Relaxed surfaces of RaPbS2 (P21/c)

Miller indices refer to the conventional cell with roughly a = 6.3 Å, b = 12.7 Å, c = 6.5 Å, beta = 95.0°. A slab's termination, or an adsorbate's site, needn't be the most stable one. Unless it was free, the lattice is the bulk crystal's, which may come from another functional.

A (100) slab (8 Pb, 8 Ra and 16 S atoms), relaxed in r2SCAN:
32
Lattice="6.4761 0 0 0 12.9576 0 0 0 28.8547" pbc="T T F"
Pb 4.956 8.362 8.112
S 1.184 8.509 8.051
S 4.422 10.927 8.051
Pb 1.718 11.075 8.112
S 4.817 8.055 10.905
S 1.579 11.382 10.905
Ra 1.568 8.131 11.133
Ra 4.806 11.305 11.133
Ra 1.609 1.594 11.386
Ra 4.847 4.884 11.386
S 4.829 1.658 11.609
S 1.591 4.821 11.609
Pb 4.708 1.799 14.342
Pb 1.47 4.68 14.342
S 1.024 8.444 14.395
S 4.262 10.992 14.395
S 1.948 1.965 14.459
S 5.186 4.514 14.459
Pb 4.741 8.278 14.512
Pb 1.503 11.159 14.512
S 4.619 8.137 17.245
S 1.381 11.3 17.245
Ra 1.363 8.073 17.468
Ra 4.601 11.363 17.468
Ra 1.404 1.653 17.722
Ra 4.642 4.826 17.722
S 4.631 1.576 17.95
S 1.393 4.903 17.95
Pb 4.493 1.883 20.743
Pb 1.254 4.596 20.743
S 1.788 2.03 20.803
S 5.026 4.449 20.803

A (110) slab (8 Pb, 8 Ra and 16 S atoms), relaxed in r2SCAN with the first 14 atoms held:
32
Lattice="6.4761 0 0 0.2659 14.4328 0 0 0 25.7396" pbc="T T F"
Ra 1.846 10.132 10.641
Pb 5.04 2.99 10.767
S 2.316 3.179 11.012
S 1.858 13.194 11.768
S 5.554 5.34 12.073
Pb 1.802 5.649 12.072
Ra 5.084 13.011 12.053
Ra 1.658 1.421 13.686
Pb 4.94 8.783 13.667
S 1.188 9.093 13.667
S 4.884 1.239 13.972
S 4.426 11.254 14.727
Pb 1.702 11.443 14.972
Ra 4.896 4.301 15.099
Pb 5.251 11.789 8.039
S 1.476 11.885 8.037
Ra 1.932 4 8.14
S 5.143 4.139 8.305
S 4.719 14.155 9.124
Pb 1.983 14.175 9.246
Ra 5.158 7.06 9.509
S 1.903 6.856 9.602
S 5.09 10.21 10.335
S 1.652 4.223 15.404
S 4.839 7.577 16.138
Ra 1.583 7.372 16.23
Pb 4.759 0.258 16.494
S 2.023 0.278 16.615
S 1.599 10.294 17.434
Ra 4.81 10.433 17.6
S 5.266 2.548 17.703
Pb 1.491 2.644 17.701

A (001) slab (8 Pb, 8 Ra and 16 S atoms), relaxed in r2SCAN with the first 16 atoms held:
32
Lattice="6.3621 0 0 0 12.9576 0 0 0 26.7623" pbc="T T F"
S 3.162 2.036 11.195
Ra 6.324 1.636 11.72
Pb 3.277 4.721 11.714
S 5.987 4.881 11.718
Ra 0.173 8.114 11.807
Pb 3.221 11.2 11.813
S 0.51 11.36 11.809
S 3.336 8.514 12.332
S 3.026 4.443 14.43
Pb 3.141 1.758 14.95
S 5.852 1.597 14.953
Ra 6.189 4.843 14.955
S 0.375 8.076 15.044
Pb 3.085 8.237 15.048
Ra 0.038 11.322 15.042
S 3.201 10.922 15.567
S 6.158 1.698 8.519
Pb 3.469 2.078 8.505
S 3.38 4.766 8.488
Ra 0.171 4.893 8.502
Ra 0.38 11.439 8.611
S 0.791 8.176 8.701
S 3.541 10.926 9.111
Pb 3.324 8.202 9.263
Pb 3.038 4.756 17.499
S 2.821 2.032 17.651
S 5.571 4.781 18.062
Ra 5.982 1.519 18.151
S 0.204 11.26 18.243
Ra 6.191 8.064 18.26
S 2.982 8.192 18.274
Pb 2.893 10.88 18.258
